Relaxed structures from a DFT study of cleavage through a sheet of interstitial H in the (111) plane of Ir (Fm-3m); 3.91 H per nm² or 1 per 4 primitive cells of the plane, neutral cell, cut between atomic planes 2.22 Å apart

They can include metastable forms, forms that only their symmetry keeps from distorting, and reference structures, such as a clean host or a free molecule. Many lattices were held, and may come from another functional. Learned potentials proposed many of the starting structures, and made any amorphous part.

A slab (28 Ir atoms), relaxed in r2SCAN with the first 4 atoms held:
28
Lattice="5.4355 0 0 2.7177 4.7073 0 0 0 25.8" pbc="T T F"
Ir 1.359 0.785 12.907
Ir 4.077 0.785 12.907
Ir 2.718 3.138 12.907
Ir 5.436 3.138 12.907
Ir 1.359 0.785 6.306
Ir 4.077 0.785 6.306
Ir 2.718 3.138 6.306
Ir 5.436 3.138 6.306
Ir 2.718 1.569 8.464
Ir 5.436 1.569 8.464
Ir 4.077 3.923 8.464
Ir 6.794 3.923 8.464
Ir 0 0 10.678
Ir 2.718 0 10.678
Ir 1.359 2.354 10.678
Ir 4.077 2.354 10.678
Ir 2.718 1.569 15.136
Ir 5.436 1.569 15.136
Ir 4.077 3.923 15.136
Ir 6.794 3.923 15.136
Ir 0 0 17.349
Ir 2.718 0 17.349
Ir 1.359 2.354 17.349
Ir 4.077 2.354 17.349
Ir 1.359 0.785 19.508
Ir 4.077 0.785 19.508
Ir 2.718 3.138 19.508
Ir 5.436 3.138 19.508

A slab (1 H and 28 Ir atoms), relaxed in r2SCAN with the first 4 atoms held:
29
Lattice="5.4355 0 0 2.7177 4.7073 0 0 0 25.8" pbc="T T F"
Ir 1.359 0.784 12.907
Ir 4.077 0.784 12.907
Ir 2.718 3.137 12.907
Ir 5.435 3.137 12.907
Ir 1.356 0.782 6.306
Ir 4.079 0.782 6.306
Ir 2.718 3.14 6.306
Ir 5.435 3.137 6.307
Ir 2.718 1.568 8.463
Ir 5.435 1.568 8.466
Ir 4.077 3.922 8.466
Ir 6.794 3.922 8.466
Ir 4.077 2.353 10.679
Ir 6.793 2.353 10.679
Ir 2.718 4.706 10.682
Ir 5.435 4.705 10.679
Ir 2.718 1.568 15.135
Ir 5.435 1.569 15.134
Ir 4.077 3.921 15.134
Ir 6.794 3.921 15.134
Ir 4.078 2.353 17.343
Ir 6.793 2.353 17.343
Ir 5.435 4.705 17.343
Ir 2.718 4.706 17.362
Ir 1.339 0.772 19.53
Ir 4.097 0.772 19.53
Ir 5.435 3.137 19.502
Ir 2.718 3.16 19.53
H 2.718 1.568 20.546

A slab (1 H and 28 Ir atoms), relaxed in r2SCAN with the first 4 atoms held:
29
Lattice="5.4355 0 0 2.7177 4.7073 0 0 0 25.8" pbc="T T F"
Ir 1.359 0.784 12.907
Ir 4.077 0.784 12.907
Ir 2.718 3.137 12.907
Ir 5.436 3.137 12.907
Ir 1.36 0.783 6.307
Ir 4.076 0.783 6.307
Ir 2.718 3.137 6.306
Ir 5.436 3.139 6.307
Ir 2.718 1.569 8.465
Ir 5.436 1.568 8.466
Ir 4.076 3.922 8.465
Ir 6.795 3.922 8.465
Ir 1.359 2.353 10.68
Ir 4.077 2.353 10.68
Ir 2.718 4.706 10.68
Ir 5.436 4.707 10.681
Ir 2.718 1.567 15.135
Ir 5.436 1.568 15.134
Ir 4.078 3.923 15.135
Ir 6.793 3.923 15.135
Ir 1.361 2.354 17.344
Ir 4.075 2.354 17.344
Ir 2.718 4.705 17.344
Ir 5.436 4.707 17.347
Ir 1.334 0.799 19.537
Ir 4.102 0.799 19.537
Ir 2.718 3.137 19.495
Ir 5.436 3.108 19.537
H 5.436 4.707 20.521

A slab (1 H and 28 Ir atoms), relaxed in r2SCAN with the first 4 atoms held:
29
Lattice="5.4355 0 0 2.7177 4.7073 0 0 0 25.8" pbc="T T F"
Ir 1.359 0.785 12.907
Ir 4.076 0.785 12.907
Ir 2.717 3.138 12.907
Ir 5.435 3.138 12.907
Ir 1.359 0.785 6.304
Ir 4.076 0.786 6.303
Ir 2.718 3.138 6.303
Ir 5.434 3.138 6.303
Ir 2.718 1.57 8.465
Ir 5.435 1.57 8.465
Ir 4.076 3.922 8.465
Ir 6.794 3.923 8.462
Ir 2.718 0 10.674
Ir 5.435 0 10.674
Ir 4.076 2.354 10.683
Ir 6.794 2.354 10.674
Ir 2.716 1.568 15.144
Ir 5.437 1.568 15.144
Ir 4.076 3.925 15.144
Ir 6.794 3.923 15.111
Ir 4.076 2.354 17.341
Ir 6.794 2.356 17.356
Ir 5.437 4.706 17.356
Ir 8.151 4.706 17.356
Ir 4.076 0.787 19.502
Ir 2.719 3.138 19.502
Ir 5.434 3.138 19.502
Ir 1.359 0.785 19.597
H 1.359 0.785 21.183

A periodic cell of the crystal with a sheet of the guest (Ir28H), relaxed in r2SCAN:
{"group": "R3m", "cell": {"a": 5.435, "c": 46.959}, "sites": [["H", "3a", 0, 0, 0.1536], ["Ir", "3a", 0, 0, 0.0448], ["Ir", "3a", 0, 0, 0.1907], ["Ir", "3a", 0, 0, 0.3306], ["Ir", "3a", 0, 0, 0.4734], ["Ir", "3a", 0, 0, 0.6166], ["Ir", "3a", 0, 0, 0.7581], ["Ir", "3a", 0, 0, 0.9022], ["Ir", "9b", 0.0003, 0.5001, 0.0446], ["Ir", "9b", 0.0004, 0.5002, 0.6165], ["Ir", "9b", 0.0005, 0.5003, 0.188], ["Ir", "9b", 0.013, 0.5065, 0.4724], ["Ir", "9b", 0.1669, 0.3339, 0.092], ["Ir", "9b", 0.167, 0.3339, 0.6639], ["Ir", "9b", 0.1677, 0.3353, 0.236]]}

A periodic cell of the crystal with a sheet of the guest (1 H and 28 Ir atoms), relaxed in r2SCAN:
29
Lattice="5.4355 0 0 2.7177 4.7073 0 -2.7177 -1.5691 15.6209" pbc="T T T"
H 5.435 1.597 0.006
Ir 1.37 0.773 1.13
Ir 4.041 0.774 1.129
Ir 2.705 3.141 1.116
Ir 5.422 3.17 1.13
Ir 2.705 1.575 3.346
Ir 4.061 3.924 3.346
Ir 6.784 3.924 3.346
Ir 5.422 1.572 3.357
Ir -0.013 0.003 5.569
Ir 2.704 0.003 5.572
Ir 1.346 2.357 5.568
Ir 4.063 2.357 5.569
Ir 1.346 0.788 7.794
Ir 4.063 0.788 7.794
Ir 2.704 3.141 7.794
Ir 5.422 3.141 7.794
Ir -1.372 -0.782 10.02
Ir 1.345 -0.781 10.02
Ir -0.013 1.572 10.016
Ir 2.704 1.572 10.02
Ir -0.014 0 12.243
Ir 2.704 0.003 12.232
Ir 1.348 2.359 12.243
Ir 4.06 2.358 12.242
Ir 1.322 0.8 14.458
Ir 4.086 0.801 14.457
Ir 2.704 3.142 14.471
Ir 5.422 3.116 14.459
